Relaxed structures from a DFT study of one Bi atom on free-standing monolayer 1H-WS2 with one W vacancy

They can include metastable forms and reference structures, such as a clean host or a free molecule. Learned potentials proposed many of the starting structures, and made any amorphous part.

A slab (BiS54W26, net moment 1 μB), relaxed in r2SCAN+rVV10:
81
Lattice="14.2655 8.2362 0 -14.2655 8.2362 0 0 0 17" pbc="T T F"
S -7.926 4.575 6.239
S -4.744 4.557 6.242
S 4.742 4.557 6.242
S 7.924 4.575 6.239
S -6.34 7.312 6.22
S -3.164 7.327 6.22
S -0.001 7.321 6.239
S 3.162 7.327 6.22
S 6.338 7.312 6.22
S -7.948 10.065 6.242
S -4.765 10.069 6.22
S -1.577 10.085 6.242
S 1.574 10.086 6.242
S 4.763 10.069 6.22
S 7.946 10.065 6.242
S -3.124 1.803 6.323
S 3.122 1.803 6.323
S -1.58 4.568 6.277
S 1.578 4.568 6.277
S -9.521 7.319 6.277
S 9.518 7.319 6.277
S -3.168 12.82 6.277
S 3.166 12.82 6.277
S -0.001 12.866 6.323
S -0.001 1.77 6.533
S -12.734 7.351 6.533
S 12.732 7.351 6.533
W -4.752 2.743 7.831
W 4.75 2.743 7.831
W -9.49 5.478 7.831
W -6.332 5.486 7.794
W -3.181 5.516 7.804
W -0.001 5.516 7.831
W 3.179 5.516 7.804
W 6.329 5.486 7.794
W 9.487 5.478 7.831
W -7.899 8.232 7.804
W -4.756 8.236 7.779
W -1.587 8.247 7.794
W 1.585 8.247 7.794
W 4.754 8.236 7.779
W 7.897 8.232 7.804
W -6.35 10.975 7.794
W -3.188 10.96 7.804
W -0.001 10.986 7.831
W 3.186 10.96 7.804
W 6.348 10.975 7.794
W -1.606 2.805 7.903
W 1.603 2.805 7.902
W -11.035 8.223 7.903
W 11.032 8.223 7.902
W -1.628 13.68 7.903
W 1.626 13.68 7.902
S -3.197 1.845 9.435
S 3.194 1.845 9.435
S -7.896 4.558 9.369
S -4.761 4.591 9.371
S 4.759 4.591 9.371
S 7.894 4.558 9.369
S -1.623 4.678 9.409
S 1.621 4.678 9.408
S -9.404 7.301 9.409
S -6.315 7.314 9.355
S -3.179 7.347 9.355
S 3.177 7.347 9.355
S 6.312 7.314 9.355
S 9.402 7.301 9.408
S -0.001 7.355 9.369
S -4.775 10.046 9.355
S 4.773 10.046 9.355
S -7.91 10.063 9.371
S -1.597 10.054 9.371
S 1.595 10.054 9.371
S 7.908 10.063 9.371
S -3.242 12.728 9.408
S 3.239 12.728 9.408
S -0.001 12.782 9.435
S 0 2.236 9.663
S 12.327 7.118 9.662
S 1.935 15.353 9.663
Bi -0.001 0 10.78

A slab (BiS54W26, net moment 1 μB), relaxed in r2SCAN+rVV10:
81
Lattice="14.2655 8.2362 0 -14.2655 8.2362 0 0 0 17" pbc="T T F"
S 3.17 1.831 6.949
S -0.027 2.126 6.892
S -7.879 4.548 6.933
S 7.874 4.546 6.931
S -4.739 4.572 6.936
S 4.735 4.575 6.937
S -1.608 4.706 6.92
S 1.598 4.671 6.928
S -9.422 7.285 6.928
S -6.316 7.302 6.929
S 6.309 7.301 6.931
S 9.398 7.274 6.92
S -3.175 7.361 6.93
S -0.001 7.376 6.933
S 3.166 7.352 6.929
S -7.937 10.05 6.937
S -4.789 10.048 6.931
S 4.788 10.043 6.93
S -1.589 10.086 6.937
S 1.589 10.083 6.936
S 7.94 10.054 6.937
S -3.269 12.737 6.919
S 3.272 12.727 6.92
S -1.825 15.417 6.913
S 1.826 15.386 6.892
S 11.119 10.05 6.969
S -0.004 12.842 6.97
Bi 0.078 0.048 8.498
W -4.741 2.739 8.501
W 4.746 2.741 8.501
W -1.599 2.918 8.501
W 1.624 2.863 8.501
W -6.312 5.479 8.501
W -3.183 5.549 8.501
W 3.171 5.541 8.501
W 6.309 5.478 8.501
W 9.441 5.45 8.501
W -0.004 5.566 8.501
W -10.975 8.212 8.501
W -7.882 8.212 8.501
W -4.762 8.237 8.501
W 4.753 8.231 8.501
W 7.876 8.216 8.501
W 10.946 8.164 8.501
W -1.592 8.27 8.501
W 1.589 8.267 8.501
W -3.213 10.948 8.501
W 3.214 10.942 8.501
W -6.367 10.961 8.501
W 0.001 10.998 8.501
W 6.366 10.96 8.501
W -1.726 13.634 8.501
W 1.73 13.629 8.501
W 4.817 13.686 8.501
S 11.119 10.049 10.033
S -0.003 12.842 10.032
S 3.169 1.83 10.053
S -0.027 2.124 10.109
S -7.879 4.548 10.07
S 7.874 4.546 10.071
S -4.739 4.572 10.067
S 4.735 4.575 10.066
S -1.608 4.705 10.082
S 1.598 4.67 10.074
S -9.423 7.286 10.074
S -6.316 7.302 10.074
S 6.309 7.301 10.072
S 9.399 7.274 10.083
S -3.175 7.361 10.072
S -0.001 7.375 10.07
S 3.166 7.352 10.073
S -7.937 10.05 10.066
S -4.789 10.049 10.072
S 4.788 10.043 10.072
S -1.589 10.086 10.066
S 1.589 10.083 10.067
S 7.94 10.054 10.066
S -3.268 12.737 10.083
S 3.271 12.727 10.082
S -1.823 15.418 10.087
S 1.824 15.387 10.108

A slab (S54W26), relaxed in r2SCAN+rVV10:
80
Lattice="14.2655 8.2362 0 -14.2655 8.2362 0 0 0 17" pbc="T T F"
S -0.002 1.914 6.935
S -4.739 4.562 6.935
S -1.589 4.624 6.938
S 1.585 4.624 6.938
S 4.735 4.563 6.935
S 7.896 4.559 6.933
S -9.469 7.297 6.938
S -6.328 7.307 6.934
S -3.168 7.339 6.935
S 3.164 7.339 6.934
S 6.324 7.307 6.934
S 9.465 7.298 6.938
S 12.605 7.277 6.935
S -0.002 7.351 6.933
S -7.947 10.056 6.935
S -4.776 10.059 6.935
S -1.585 10.087 6.935
S 1.581 10.087 6.935
S 4.772 10.06 6.934
S 7.943 10.056 6.935
S -3.214 12.784 6.938
S 3.209 12.785 6.938
S 6.365 12.795 6.933
S 1.656 15.514 6.935
S 3.121 1.802 6.959
S 11.141 10.038 6.959
S -0.002 12.866 6.959
W 4.728 2.73 8.5
W -1.535 2.791 8.5
W 1.531 2.791 8.499
W -6.323 5.476 8.5
W -3.176 5.512 8.5
W -0.002 5.531 8.5
W 3.173 5.512 8.5
W 6.319 5.476 8.5
W 9.473 5.469 8.5
W -11.083 8.167 8.499
W -7.906 8.228 8.5
W -4.757 8.235 8.5
W 4.753 8.235 8.5
W 7.902 8.228 8.5
W 11.079 8.167 8.499
W -1.585 8.259 8.5
W 1.581 8.259 8.5
W -6.364 10.971 8.5
W -3.189 10.966 8.5
W -0.002 11.01 8.5
W 3.185 10.966 8.5
W 6.36 10.971 8.5
W 9.534 10.966 8.5
W -1.653 13.748 8.499
W 1.649 13.748 8.499
W 4.788 13.706 8.5
S 3.12 1.802 10.04
S 11.141 10.038 10.04
S -0.002 12.866 10.04
S -0.002 1.912 10.062
S -4.739 4.562 10.065
S -1.589 4.623 10.062
S 1.585 4.623 10.062
S 4.735 4.562 10.065
S 7.896 4.559 10.067
S -9.469 7.298 10.062
S -6.328 7.307 10.066
S -3.168 7.339 10.066
S 3.164 7.339 10.066
S 6.324 7.307 10.066
S 9.465 7.298 10.062
S 12.606 7.278 10.062
S -0.002 7.351 10.067
S -7.947 10.056 10.065
S -4.776 10.059 10.066
S -1.585 10.087 10.065
S 1.581 10.087 10.065
S 4.772 10.06 10.066
S 7.943 10.056 10.065
S -3.213 12.785 10.062
S 3.209 12.785 10.062
S 6.365 12.795 10.067
S 1.655 15.515 10.062
